Relaxed point defects in BeCdGe2As4 (I-4)

Each is one defect in a periodic cell, named by the atoms that it adds and removes. Nearby atoms may have rearranged, and its site needn't be the most stable one. Unless it was free, the lattice is the bulk crystal's, which may come from another functional.

Ga in place of one Ge atom (As24Be6Cd6GaGe11, charge +1), relaxed in r2SCAN:
48
Lattice="2.8302 -8.4907 -5.6013 2.8302 8.4907 -5.6013 8.4907 -2.8302 5.6013" pbc="T T T"
Cd 5.686 -2.863 -8.358
Cd 5.633 2.818 -8.434
As 7.251 1.375 -7.018
As 4.038 4.267 -7.011
As 9.719 -1.477 -6.918
As 4.141 -1.393 -6.87
As 7.179 -4.163 -6.719
Be 2.855 -2.813 -5.599
Ge 5.759 0.012 -5.649
Be 2.845 2.911 -5.62
Ge 5.635 -5.621 -5.535
Be 8.487 -2.795 -5.49
As 4.677 1.956 -4.484
As 6.665 3.732 -4.531
As 12.728 -1.566 -4.352
As 9.92 1.568 -4.401
As 4.196 7.166 -4.356
As 7.067 -7.222 -4.317
As 4.221 -4.073 -4.277
As 9.937 -4.106 -4.27
As 7.113 -1.484 -4.246
Ge 5.665 -8.561 -2.871
Cd 8.484 -5.672 -2.8
Ge 5.673 -2.801 -2.796
Ge 11.348 -2.817 -2.773
Cd 2.867 0.064 -2.79
Cd 8.558 0.092 -2.785
Cd 8.354 5.478 -2.811
Ga 5.681 2.829 -2.348
As 10.048 -7.072 -1.289
As 6.924 -4.239 -1.301
As 4.411 -1.396 -1.285
As 10.083 -1.371 -1.28
As 1.303 1.438 -1.278
As 10.005 4.203 -1.309
As 7.029 1.327 -1.13
Ge 8.486 -8.522 -0.062
Be 5.645 -5.724 -0.102
Ge 2.729 -2.827 -0.117
Ge 8.487 -2.798 -0.037
Be 5.687 -0.034 0.085
Ge 8.528 2.79 0.088
As 9.95 -4.305 1.23
As 7.018 -1.391 1.34
As 9.919 1.232 1.362
Ge 8.48 -5.6 2.713
Ge 8.455 -0.039 2.834
Be 8.479 -2.84 5.56

Ga in place of one Ge atom (As64Be16Cd16GaGe31, charge -1), relaxed in r2SCAN:
128
Lattice="0 -11.3209 -11.2025 -11.3209 0 -11.2025 11.3209 0 -11.2025" pbc="T T T"
Cd 0.032 -8.511 -30.764
As 1.583 -9.916 -29.268
Be -2.826 -8.492 -27.997
Ge 0.001 -5.665 -28.001
As 4.226 -9.77 -26.714
As -1.417 -9.748 -26.742
As 1.426 -7.216 -26.719
Cd -8.493 -11.319 -25.187
Cd -2.81 -11.286 -25.217
Ge -0.031 -8.485 -25.23
Cd -2.83 -5.663 -25.188
Cd 2.824 -5.657 -25.19
As -4.384 -9.9 -23.696
As 1.266 -9.895 -23.718
As 6.932 -9.895 -23.69
As -1.269 -7.073 -23.684
As 4.386 -7.083 -23.694
As 1.273 -4.23 -23.687
Be -5.654 -11.319 -22.423
Ge -8.487 -8.489 -22.398
Ge -2.83 -8.489 -22.405
Ge 2.82 -8.495 -22.412
Ge 8.495 -8.5 -22.386
Be -0.001 -5.656 -22.414
Ge -2.834 -2.83 -22.398
Ge 2.824 -2.819 -22.386
As 9.917 -10.05 -21.093
As -7.055 -10.048 -21.128
As -1.402 -10.046 -21.124
As 4.252 -10.041 -21.122
As -4.254 -6.939 -21.118
As 1.405 -6.938 -21.117
As 7.065 -6.938 -21.112
As -1.401 -4.379 -21.116
As 4.255 -4.382 -21.114
As 1.404 -1.27 -21.091
Ge -8.49 -11.287 -19.603
Ge -2.831 -11.318 -19.618
Cd -5.663 -8.493 -19.594
Cd -0.004 -8.491 -19.592
Cd 5.658 -8.493 -19.583
Ge -2.831 -5.658 -19.619
Ge 2.821 -5.655 -19.611
Cd -5.663 -2.826 -19.594
Cd -0.037 -2.806 -19.562
Cd 5.658 -2.825 -19.583
Ge -2.834 -0.03 -19.603
As -4.104 -9.915 -18.092
As 1.556 -9.913 -18.093
As 7.221 -9.915 -18.092
As -7.211 -7.06 -18.096
As -1.558 -7.066 -18.094
As 4.1 -7.063 -18.092
As 9.767 -7.075 -18.093
As -4.113 -4.259 -18.097
As 7.218 -4.254 -18.091
As 1.55 -4.242 -18.092
As -1.586 -1.401 -18.066
As 4.096 -1.403 -18.091
Be -8.485 -8.488 -16.841
Be -2.83 -8.49 -16.819
Be 2.833 -8.49 -16.816
Ge -5.661 -5.66 -16.801
Ge -0.002 -5.655 -16.799
Ge 5.66 -5.66 -16.79
Be -2.833 -2.834 -16.844
Be 2.829 -2.829 -16.794
Ge -5.655 0.001 -16.799
Ga 0 0 -16.804
Ge 5.653 0.001 -16.798
As -1.426 -9.768 -15.514
As 4.236 -9.77 -15.513
As -4.237 -7.216 -15.514
As 1.423 -7.215 -15.516
As 7.084 -7.211 -15.518
As -7.084 -4.105 -15.512
As -1.427 -4.105 -15.515
As 4.237 -4.111 -15.515
As 9.898 -4.107 -15.513
As -4.225 -1.551 -15.516
As 1.417 -1.573 -15.54
As 7.085 -1.551 -15.515
Ge -5.665 -8.495 -14.015
Ge 0 -8.491 -14.01
Ge 5.662 -8.49 -14.013
Cd -2.828 -5.661 -13.988
Cd 2.825 -5.656 -13.986
Ge -5.658 -2.821 -14.016
Ge 0.027 -2.832 -14.028
Ge 5.657 -2.828 -14.013
Cd 2.806 -0.033 -14.014
Cd 8.489 0 -13.985
As 1.271 -9.898 -12.484
As -1.276 -7.088 -12.484
As 4.386 -7.082 -12.494
As -4.389 -4.235 -12.492
As 1.266 -4.244 -12.482
As 6.932 -4.236 -12.493
As -6.934 -1.422 -12.487
As -1.269 -1.423 -12.515
As 4.382 -1.418 -12.494
As 10.048 -1.42 -12.485
Be -5.659 -5.66 -11.214
Be 0.004 -5.666 -11.211
Be 5.662 -5.661 -11.218
Ge -2.821 -2.824 -11.21
Ge 2.829 -2.832 -11.202
Be -11.32 0 -11.2
Be 0.002 0 -11.234
Be 5.656 -0.003 -11.221
As 1.401 -6.942 -9.911
As -1.405 -4.384 -9.916
As 4.255 -4.383 -9.917
As -4.252 -1.28 -9.917
As 1.401 -1.277 -9.92
As 7.055 -1.273 -9.923
Ge -2.825 -5.662 -8.408
Ge 2.829 -5.659 -8.416
Cd -0.001 -2.828 -8.388
Ge 2.826 0 -8.417
As 1.556 -4.253 -6.891
As -1.559 -1.405 -6.89
As 4.101 -1.403 -6.89
Be -2.83 -2.831 -5.613
Be 2.833 -2.832 -5.617
Ge -0.001 0.001 -5.597
As 1.426 -1.553 -4.314
Ge -0.002 -2.826 -2.807

One interstitial H atom (As24Be6Cd6Ge12H, charge +1), loosely relaxed in r2SCAN:
49
Lattice="2.8302 -8.4907 -5.6013 2.8302 8.4907 -5.6013 8.4907 -2.8302 5.6013" pbc="T T T"
Cd 5.684 -2.812 -8.397
Ge 8.479 0.013 -8.388
As 7.233 -4.24 -6.892
As 4.116 -1.411 -6.895
As 9.769 -1.39 -6.891
As 7.215 1.448 -6.898
As 4.114 4.268 -6.9
Be 2.839 -8.448 -5.586
Ge 5.643 -5.637 -5.608
Be 2.83 -2.796 -5.589
Be 8.495 -2.814 -5.613
Ge 5.636 0.05 -5.638
Be 2.837 2.898 -5.597
As 6.977 -1.591 -4.385
As 9.941 1.623 -4.36
As 7.044 -7.186 -4.3
As 4.233 -4.087 -4.321
As 9.897 -4.047 -4.277
As 12.732 -1.521 -4.327
As 4.223 1.574 -4.335
As 7.086 4.154 -4.348
As 4.239 7.241 -4.316
Cd 8.799 -0.329 -3.192
Ge 5.643 2.887 -2.872
Cd 2.828 -5.643 -2.814
Cd 8.48 -5.642 -2.805
Ge 5.628 -2.821 -2.78
Ge 11.352 -2.801 -2.777
Cd 2.818 0.025 -2.809
H 7.892 0.795 -1.81
As 10.063 -7.029 -1.309
As 6.932 -4.222 -1.299
As 4.374 -1.376 -1.294
As 10.074 -1.399 -1.252
As 1.274 1.437 -1.296
As 10.06 4.307 -1.299
As 6.807 1.601 -1.118
Ge 8.516 -8.45 -0.04
Be 5.649 -5.626 -0.013
Ge 2.814 -2.788 -0.013
Ge 8.47 -2.809 0
Be 5.609 -0.012 0.065
Ge 8.545 2.954 0.079
As 9.896 -4.355 1.279
As 7.08 -1.248 1.288
As 9.908 1.311 1.294
Ge 8.5 -5.627 2.818
Cd 5.653 -2.799 2.793
Ge 8.495 0.03 2.806

One interstitial H atom (As24Be6Cd6Ge12H, atomic moments summing to 0.6 μB), relaxed in r2SCAN:
49
Lattice="2.8302 -8.4907 -5.6013 2.8302 8.4907 -5.6013 8.4907 -2.8302 5.6013" pbc="T T T"
Cd 5.677 -2.823 -8.444
As 7.225 -4.207 -6.906
As 4.128 -1.407 -6.924
As 9.778 -1.406 -6.904
As 7.234 1.435 -6.905
As 4.119 4.233 -6.893
Ge 5.599 -5.568 -5.623
Be 2.856 -2.801 -5.624
Be 8.505 -2.808 -5.606
Ge 5.669 0.014 -5.625
Be 2.841 2.83 -5.602
As 12.758 -1.533 -4.353
As 7.031 -7.137 -4.341
As 9.94 -4.085 -4.343
As 4.208 -4.033 -4.318
As 7.082 -1.54 -4.331
As 4.259 1.554 -4.325
As 9.92 1.558 -4.322
As 7.076 4.102 -4.323
As 4.259 7.237 -4.34
Ge 5.672 -8.476 -2.808
Cd 2.848 -5.653 -2.822
Cd 8.513 -5.631 -2.833
Ge 5.668 -2.798 -2.795
Ge 11.355 -2.807 -2.824
Cd 2.843 0.01 -2.808
Cd 8.505 -0.006 -2.805
Ge 5.658 2.837 -2.793
Cd 8.487 5.643 -2.799
As 10.056 -7.032 -1.3
As 6.943 -4.248 -1.311
As 4.396 -1.39 -1.268
As 10.076 -1.415 -1.311
As 1.277 1.448 -1.329
As 6.954 1.424 -1.294
As 10.088 4.262 -1.318
Ge 8.502 -8.468 -0.025
Be 5.68 -5.65 -0.002
Ge 8.554 -2.879 -0.028
Ge 2.833 -2.825 -0.006
Be 0.028 0.032 -0.025
Be 5.63 0.073 0.006
Ge 8.516 2.852 -0.029
As 9.961 -4.414 1.273
As 7.061 -1.273 1.28
As 9.906 1.281 1.26
H 5.779 -0.015 1.521
Ge 8.524 -5.668 2.789
Ge 8.477 0.034 2.79

One interstitial H atom (As64Be16Cd16Ge32H, charge -1), loosely relaxed in r2SCAN:
129
Lattice="0 -11.3209 -11.2025 -11.3209 0 -11.2025 11.3209 0 -11.2025" pbc="T T T"
As 1.547 -9.907 -29.298
Ge -5.661 -11.317 -27.961
Ge -0.006 -11.307 -27.991
Be -2.833 -8.501 -27.985
Ge -0.001 -5.657 -27.987
As -1.446 -9.785 -26.67
As 4.237 -9.766 -26.732
As 1.426 -7.215 -26.712
Cd 2.836 -11.314 -25.201
Cd 8.478 -11.318 -25.202
Ge -5.672 -8.493 -25.156
Ge -0.004 -8.485 -25.205
Cd -2.832 -5.656 -25.185
Cd 2.828 -5.655 -25.182
Cd -8.478 -11.312 -25.106
As 1.28 -9.898 -23.697
As 6.931 -9.893 -23.694
As -1.271 -7.073 -23.684
As 4.392 -7.081 -23.693
As 1.264 -4.239 -23.683
As -4.421 -9.911 -23.597
Be 5.66 -11.317 -22.42
Ge -2.825 -8.488 -22.392
Ge 2.831 -8.488 -22.401
Be -0.002 -5.657 -22.412
Ge 2.82 -2.824 -22.391
Be -5.676 -11.304 -22.142
As -7.191 -9.943 -21.19
As -1.394 -10.051 -21.118
As 4.251 -10.047 -21.111
As 9.915 -10.032 -21.11
As -4.262 -6.933 -21.116
As 1.406 -6.937 -21.111
As 7.059 -6.946 -21.107
As -1.412 -4.378 -21.111
As 4.257 -4.382 -21.118
As 1.387 -1.265 -21.115
Ge -8.494 -11.291 -19.636
Ge 8.489 -11.308 -19.602
Cd -5.709 -8.502 -19.629
Cd 0.001 -8.496 -19.589
Cd 5.654 -8.5 -19.575
Ge -2.845 -5.651 -19.613
Ge 2.837 -5.661 -19.615
Ge 8.501 -5.685 -19.606
Cd -5.659 -2.812 -19.575
Cd -0.009 -2.816 -19.587
As -4.12 -9.907 -18.136
As 1.559 -9.913 -18.081
As 7.213 -9.913 -18.068
As -7.223 -7.052 -18.096
As -1.564 -7.062 -18.105
As 4.103 -7.066 -18.079
As 9.76 -7.08 -18.06
As 7.221 -4.258 -18.103
As -4.108 -4.244 -18.076
As 1.559 -4.248 -18.106
As -1.564 -1.399 -18.077
As 4.113 -1.402 -18.14
Be -2.852 -8.5 -16.859
Be 2.85 -2.811 -16.86
Ge -5.663 -11.317 -16.832
Be -8.494 -8.484 -16.828
Be 2.837 -8.496 -16.804
Ge -0.002 -5.656 -16.812
Ge 5.671 -5.662 -16.791
Ge -5.674 -5.648 -16.785
Be -8.487 -2.815 -16.784
Be -2.838 -2.819 -16.8
As -1.46 -9.769 -15.551
As 1.457 -1.546 -15.55
As 4.229 -9.767 -15.474
As -4.237 -7.223 -15.538
As 1.408 -7.216 -15.527
As 7.075 -7.227 -15.481
As -7.077 -4.083 -15.475
As -1.41 -4.098 -15.522
As 4.236 -4.089 -15.541
As 9.893 -4.099 -15.51
As -4.231 -1.545 -15.472
As 7.082 -1.548 -15.533
Ge -0.048 -8.491 -14.051
Ge -5.662 -8.489 -14.022
Cd -2.833 -5.662 -14.022
Cd 2.825 -5.644 -14.028
Ge 0.04 -2.818 -14.047
Ge 5.658 -2.821 -14.023
Ge -5.651 -2.814 -13.947
Cd -2.849 -0.002 -13.892
As 1.216 -9.85 -12.511
As -1.285 -7.076 -12.507
As 4.346 -7.047 -12.491
As -4.351 -4.261 -12.482
As 1.281 -4.235 -12.507
As 6.925 -4.229 -12.492
As -1.221 -1.462 -12.503
As 4.387 -1.418 -12.493
As 10.037 -1.412 -12.495
As -6.911 -1.395 -12.392
Be -0.011 -11.305 -11.23
Ge -2.831 -8.484 -11.199
Ge 2.701 -8.388 -11.205
Be -5.646 -5.656 -11.224
Be 0.003 -5.66 -11.23
Be 5.646 -5.657 -11.224
Ge -2.707 -2.919 -11.186
Ge 2.83 -2.83 -11.2
Ge 8.487 -2.824 -11.198
Be 0.012 -0.009 -11.231
As -4.157 -1.349 -9.989
As 1.35 -6.85 -9.9
As -1.346 -4.472 -9.901
As 4.261 -4.369 -9.906
As 1.404 -1.283 -9.907
As 7.067 -1.266 -9.908
H -5.649 -0.003 -9.414
Cd 0.003 -8.466 -8.389
Ge 2.819 -5.629 -8.403
Cd -5.619 -2.81 -8.428
Cd -0.008 -2.848 -8.39
Ge -2.842 -0.016 -8.435
Ge 2.828 -0.004 -8.4
As 1.558 -4.233 -6.859
As -1.557 -1.404 -6.9
As 4.105 -1.398 -6.864
Be -2.828 -2.83 -5.628
Ge -0.002 -0.007 -5.593
As 1.438 -1.53 -4.273
Ge -0.002 -2.826 -2.801

One Cd vacancy (As32Be8Cd7Ge16), relaxed in r2SCAN:
63
Lattice="-11.3209 0 0 0 -11.3209 0 16.9814 16.9814 11.2025" pbc="T T T"
Be -5.664 -5.666 0.006
Ge -8.503 -2.832 0.01
Ge -2.818 -2.829 0.01
Be -5.657 0.006 0.006
Ge -2.775 -8.534 0.061
Ge -8.546 -8.448 0.061
Be 0.021 -5.74 0.08
Be -0.021 0.08 0.08
As -4.23 -6.941 1.279
As -7.103 -4.407 1.3
As -1.408 -4.401 1.302
As -4.218 -1.254 1.3
As 1.408 -1.259 1.302
As -7.091 1.28 1.279
As 1.242 -7.143 1.498
As -1.242 1.483 1.498
Ge -2.777 -5.735 2.822
Ge 2.755 -5.714 2.779
Cd -5.66 -2.83 2.801
Cd 0 -2.83 2.813
Ge -2.755 0.054 2.779
Ge 2.777 0.075 2.822
Cd -5.66 2.83 2.788
As 1.348 1.588 4.104
As -1.348 4.072 4.104
As -4.084 -4.272 4.301
As 1.55 -4.261 4.322
As -1.55 -1.399 4.322
As 4.084 -1.388 4.301
As -4.09 1.423 4.3
As 4.09 4.238 4.3
Ge 0.043 0.055 5.54
Be 2.751 2.809 5.522
Be -2.751 2.852 5.522
Ge -0.043 5.606 5.54
Be -2.824 -2.834 5.596
Be 2.824 -2.827 5.596
Ge 5.659 0.013 5.591
Ge 5.662 5.648 5.591
As 4.211 1.565 6.863
As 9.906 1.553 6.874
As 1.415 4.108 6.874
As 7.11 4.095 6.863
As 4.246 7.214 6.883
As 9.901 7.199 6.879
As 1.419 9.782 6.879
As 7.075 9.768 6.883
Ge 5.66 2.83 8.402
Ge 11.321 2.83 8.394
Cd 2.828 5.655 8.397
Cd 8.485 5.663 8.407
Ge 5.66 8.491 8.409
Ge 11.321 8.491 8.402
Cd 2.836 11.318 8.407
Cd 8.493 11.326 8.397
As 10.044 4.245 9.921
As 4.395 4.28 9.94
As 6.938 7.075 9.93
As 12.612 7.071 9.925
As 4.383 9.906 9.93
As 10.029 9.91 9.925
As 6.926 12.702 9.94
As 12.598 12.737 9.921

One interstitial Na atom (As24Be6Cd6Ge12Na, charge -1), relaxed in r2SCAN:
49
Lattice="2.8302 -8.4907 -5.6013 2.8302 8.4907 -5.6013 8.4907 -2.8302 5.6013" pbc="T T T"
Cd 5.644 -2.836 -8.421
Ge 8.365 -0.022 -8.416
Cd 5.662 2.823 -8.39
As 7.24 -4.224 -6.929
As 4.097 -1.46 -6.869
As 9.644 -1.52 -6.901
As 7.228 1.44 -6.866
As 4.076 4.225 -6.908
Ge 5.599 -5.612 -5.683
Be 8.449 -2.878 -5.583
Be 2.863 -2.814 -5.565
Be 14.121 -2.822 -5.613
Ge 5.653 -0.001 -5.612
Be 2.851 2.811 -5.621
Be 8.494 2.81 -5.595
Ge 5.627 5.653 -5.584
Ge 11.292 -0.011 -5.478
As 6.974 -7.2 -4.395
As 7.067 4.016 -4.365
As 4.141 7.241 -4.363
As 4.223 -4.095 -4.308
As 9.93 -4.086 -4.347
As 7.071 -1.581 -4.323
As 12.804 -1.619 -4.29
As 4.22 1.546 -4.319
As 9.821 1.614 -4.275
Cd 8.483 -5.597 -2.859
Cd 8.458 5.544 -2.851
Ge 11.367 -2.86 -2.798
Ge 5.652 -2.83 -2.794
Cd 2.822 -0.027 -2.813
Cd 8.474 -0.027 -2.795
Ge 5.66 2.797 -2.805
Ge 11.286 2.832 -2.784
Na 8.475 -8.509 -2.709
As 10.13 -6.991 -1.28
As 6.9 -4.286 -1.304
As 4.387 -1.416 -1.294
As 10.094 -1.416 -1.323
As 1.24 1.373 -1.314
As 6.897 1.366 -1.284
As 10.045 4.271 -1.281
Ge 8.541 -2.898 -0.072
Be 5.645 -0.03 -0.029
Ge 8.485 2.809 -0.03
As 7.137 -1.338 1.206
As 9.944 1.251 1.237
As 9.909 -4.435 1.285
Ge 8.554 0.012 2.781

One interstitial Na atom (As64Be16Cd16Ge32Na, charge +1), relaxed in r2SCAN:
129
Lattice="0 -11.3209 -11.2025 -11.3209 0 -11.2025 11.3209 0 -11.2025" pbc="T T T"
Cd 0.002 -8.496 -30.791
As 1.564 -9.914 -29.299
Ge -5.635 -11.28 -27.97
Ge 0.009 -11.32 -28.006
As -1.417 -9.771 -26.724
As 4.24 -9.766 -26.718
As 1.434 -7.215 -26.723
Cd 2.834 -11.317 -25.197
Ge -5.641 -8.488 -25.219
Ge 0.012 -8.498 -25.227
Cd -2.792 -5.689 -25.225
Cd 2.834 -5.664 -25.195
As -4.377 -9.908 -23.706
As 1.283 -9.896 -23.697
As 6.933 -9.89 -23.682
As -1.254 -7.092 -23.701
As 4.393 -7.079 -23.695
As 1.286 -4.23 -23.7
Be -11.28 -11.29 -22.407
Ge -8.489 -8.491 -22.383
Ge -2.803 -8.518 -22.426
Ge 2.841 -8.491 -22.407
Ge 8.497 -8.488 -22.394
Be 0.026 -5.669 -22.437
As -1.393 -10.055 -21.122
As -7.058 -10.049 -21.119
As 4.266 -10.04 -21.119
As 9.919 -10.048 -21.116
As -4.216 -6.998 -21.104
As 1.423 -6.933 -21.127
As 7.071 -6.934 -21.117
As -1.366 -4.393 -21.136
As 4.267 -4.381 -21.12
As 1.413 -1.278 -21.114
Na -4.307 -4.185 -20.972
Ge -2.826 -11.319 -19.616
Ge 2.801 -11.271 -19.624
Cd -5.67 -8.509 -19.574
Cd 0.018 -8.494 -19.624
Cd 5.666 -8.482 -19.593
Ge -8.497 -5.667 -19.6
Ge 2.841 -5.656 -19.62
Cd 0.005 -2.825 -19.589
Cd 5.667 -2.826 -19.591
Ge -2.716 -5.766 -19.54
As -4.092 -9.914 -18.087
As 1.546 -9.884 -18.081
As 7.229 -9.901 -18.1
As -7.212 -7.069 -18.089
As 4.112 -7.061 -18.095
As 9.772 -7.062 -18.099
As -4.099 -4.266 -18.099
As 1.568 -4.248 -18.099
As 7.226 -4.25 -18.098
As -1.551 -1.406 -18.094
As 4.111 -1.402 -18.096
As -1.479 -7.128 -18.016
Ge -5.66 -11.314 -16.804
Ge 0.002 -11.316 -16.8
Be -8.485 -8.495 -16.82
Be -2.832 -8.511 -16.789
Be 2.844 -8.477 -16.815
Be 8.509 -8.489 -16.826
Ge -11.312 -5.665 -16.803
Ge -5.658 -5.667 -16.793
Ge 5.67 -5.655 -16.807
Ge 0.039 -5.642 -16.769
Be -8.509 -2.844 -16.789
Be -2.818 -2.833 -16.827
Be 2.837 -2.823 -16.827
As -1.408 -9.766 -15.502
As 4.239 -9.752 -15.499
As -4.228 -7.214 -15.507
As 1.449 -7.208 -15.497
As 7.093 -7.217 -15.531
As -7.077 -4.108 -15.512
As -1.418 -4.104 -15.509
As 4.237 -4.104 -15.529
As 9.906 -4.104 -15.531
As -4.228 -1.559 -15.523
As 1.433 -1.551 -15.522
As 7.089 -1.547 -15.532
Cd -2.861 -11.294 -14.009
Ge -5.661 -8.49 -14.011
Ge 0.009 -8.479 -14.005
Cd -2.823 -5.658 -13.981
Cd 2.835 -5.629 -13.984
Ge -5.653 -2.826 -14.013
Ge 0.007 -2.819 -14.014
Ge 5.648 -2.808 -14.041
Cd -8.481 0.001 -13.982
Cd -2.816 -0.008 -14
As 6.969 -4.222 -12.572
As 10.127 -1.339 -12.566
As 1.291 -9.884 -12.491
As -1.267 -7.081 -12.483
As 4.369 -7.102 -12.514
As -4.38 -4.232 -12.49
As 1.275 -4.224 -12.481
As -6.925 -1.422 -12.489
As -1.266 -1.42 -12.49
As 4.395 -1.412 -12.493
Be 5.609 -5.726 -11.274
Ge 8.602 -2.735 -11.329
Be -5.65 -5.658 -11.219
Be 0.007 -5.656 -11.212
Ge -8.48 -2.828 -11.196
Ge -2.822 -2.826 -11.198
Ge 2.829 -2.806 -11.203
Be -5.649 -0.001 -11.219
Be 0.012 0 -11.223
Be 5.673 -0.004 -11.208
As 1.406 -6.935 -9.907
As -1.397 -4.379 -9.915
As 4.23 -4.366 -9.897
As -4.249 -1.275 -9.915
As 1.404 -1.27 -9.907
As 7.068 -1.298 -9.905
Ge -2.823 -5.656 -8.417
Cd 0 -2.828 -8.384
Ge -8.485 0.001 -8.413
Ge 8.494 -0.003 -8.41
Cd 5.481 -2.687 -8.196
As 1.558 -4.249 -6.887
As -1.552 -1.399 -6.89
As 3.995 -1.275 -6.773
Be -2.823 -2.827 -5.624
As 1.434 -1.543 -4.31
Ge 0.023 -2.84 -2.835

One interstitial Zn atom (As24Be6Cd6Ge12Zn, charge +2), relaxed in r2SCAN:
49
Lattice="2.8302 -8.4907 -5.6013 2.8302 8.4907 -5.6013 8.4907 -2.8302 5.6013" pbc="T T T"
Be 5.655 0.005 -11.173
Cd 5.617 -2.744 -8.457
Cd 5.652 2.809 -8.384
Ge 8.448 -0.045 -8.299
As 7.18 -4.281 -6.932
As 9.792 -1.436 -6.869
As 7.213 1.431 -6.857
As 4.115 4.248 -6.888
As 4.122 -1.433 -6.845
Ge 5.483 -5.677 -5.64
Be 8.521 -2.816 -5.58
Ge 5.677 -0.009 -5.593
Ge 11.307 0.008 -5.577
Be 2.873 2.84 -5.582
Zn 8.507 -5.68 -5.391
As 6.928 -7.263 -4.354
As 7.095 4.142 -4.36
As 4.187 -4.096 -4.305
As 10.045 -4.064 -4.315
As 7.061 -1.593 -4.317
As 12.723 -1.557 -4.303
As 4.25 1.521 -4.334
As 9.906 1.574 -4.302
As 4.275 7.232 -4.323
Cd 8.572 -0.101 -2.881
Ge 5.681 2.838 -2.906
Ge 5.633 -2.836 -2.802
Cd 2.804 -0.002 -2.831
Cd 8.469 -5.663 -2.714
Ge 11.378 -2.775 -2.685
As 10.037 -7.083 -1.283
As 6.908 -4.23 -1.293
As 4.363 -1.399 -1.33
As 1.199 1.371 -1.345
As 7.006 1.441 -1.348
As 10.111 4.296 -1.336
As 10.047 -1.391 -1.23
Be 5.676 -5.655 0.015
Be 11.289 -5.645 0.011
Ge 2.836 -2.815 -0.027
Ge 8.461 -2.818 -0.004
Be 5.624 -0.016 -0.026
Ge 8.654 2.858 -0.028
As 9.881 -4.372 1.259
As 7.042 -1.252 1.259
As 9.942 1.244 1.311
Ge 8.522 -5.659 2.799
Cd 5.665 -2.823 2.783
Ge 8.445 0.004 2.786

One interstitial Zn atom (As24Be6Cd6Ge12Zn), loosely relaxed in r2SCAN:
49
Lattice="2.8302 -8.4907 -5.6013 2.8302 8.4907 -5.6013 8.4907 -2.8302 5.6013" pbc="T T T"
Be 5.645 -0.003 -11.167
Cd 5.7 -2.834 -8.433
Ge 8.479 0.014 -8.365
Cd 5.665 2.785 -8.428
As 7.156 -4.257 -6.881
As 9.681 -1.477 -6.889
As 4.122 -1.407 -6.859
As 7.275 1.484 -6.864
As 4.144 4.259 -6.925
Be 2.956 2.805 -5.655
Ge 5.639 -5.689 -5.601
Be 2.846 -2.852 -5.606
Be 8.37 -2.811 -5.644
Ge 11.224 -0.069 -5.588
Ge 5.746 0.05 -5.571
As 9.831 -4.051 -4.391
As 7.062 -7.242 -4.32
As 4.256 -4.121 -4.316
As 7.138 -1.559 -4.281
As 12.69 -1.59 -4.314
As 4.285 1.603 -4.315
As 9.878 1.571 -4.298
As 7.077 4.135 -4.323
As 4.247 7.241 -4.316
Zn 11.319 -5.67 -2.897
Cd 8.424 -5.659 -2.816
Ge 5.68 -2.823 -2.8
Ge 11.295 -2.814 -2.779
Cd 2.858 0.015 -2.848
Cd 8.509 0.014 -2.768
Ge 5.652 2.879 -2.791
Cd 8.477 5.67 -2.786
As 10.029 -7.104 -1.271
As 6.955 -4.219 -1.272
As 4.399 -1.394 -1.313
As 10.086 -1.372 -1.257
As 1.277 1.357 -1.28
As 6.897 1.415 -1.3
As 10.071 4.267 -1.305
Ge 8.481 2.836 -0.087
Be 5.688 -5.619 0.036
Ge 2.837 -2.801 -0.014
Ge 8.512 -2.803 -0.002
Be 5.655 -0.003 0.012
As 9.952 1.199 1.213
As 9.917 -4.386 1.265
As 7.07 -1.284 1.287
Ge 8.5 -5.657 2.792
Ge 8.504 -0.055 2.816

One interstitial Zn atom (As24Be6Cd6Ge12Zn, charge -2), relaxed in r2SCAN:
49
Lattice="2.8302 -8.4907 -5.6013 2.8302 8.4907 -5.6013 8.4907 -2.8302 5.6013" pbc="T T T"
Cd 5.634 -2.864 -8.452
Ge 8.336 0.005 -8.433
Cd 5.594 2.832 -8.432
As 7.238 -4.24 -6.956
As 4.113 -1.472 -6.881
As 7.179 1.47 -6.896
As 4.061 4.268 -6.935
As 9.646 -1.361 -6.813
Be 2.88 2.791 -5.698
Ge 5.601 -5.588 -5.595
Be 8.469 -2.905 -5.588
Be 2.853 -2.819 -5.585
Ge 5.67 -0.014 -5.628
Ge 5.607 5.656 -5.486
Ge 11.299 0.021 -5.274
As 12.953 -1.736 -4.369
As 7.109 3.994 -4.352
As 4.07 7.287 -4.381
As 7.057 -7.242 -4.316
As 9.965 -4.144 -4.349
As 4.18 -4.049 -4.304
As 7.066 -1.59 -4.33
As 4.236 1.507 -4.339
As 9.643 1.707 -4.287
Ge 11.461 -2.882 -2.877
Cd 8.536 -5.624 -2.775
Ge 5.624 -2.799 -2.773
Cd 2.824 -0.073 -2.822
Cd 8.467 -0.034 -2.784
Ge 5.681 2.763 -2.811
Ge 11.227 2.827 -2.844
Cd 8.34 5.588 -2.754
Zn 8.463 -8.521 -2.638
As 10.159 -1.451 -1.422
As 1.305 1.454 -1.384
As 6.958 -4.215 -1.309
As 10.047 4.288 -1.326
As 10.104 -7.119 -1.243
As 4.355 -1.426 -1.24
As 6.9 1.349 -1.247
Be 5.648 -5.603 -0.078
Ge 8.517 2.805 -0.063
Ge 8.61 -2.828 -0.005
Be 5.609 -0.038 0.062
As 9.943 1.224 1.174
As 9.921 -4.489 1.256
As 7.009 -1.32 1.271
Ge 8.515 0.008 2.726
Be 8.553 -2.815 5.441
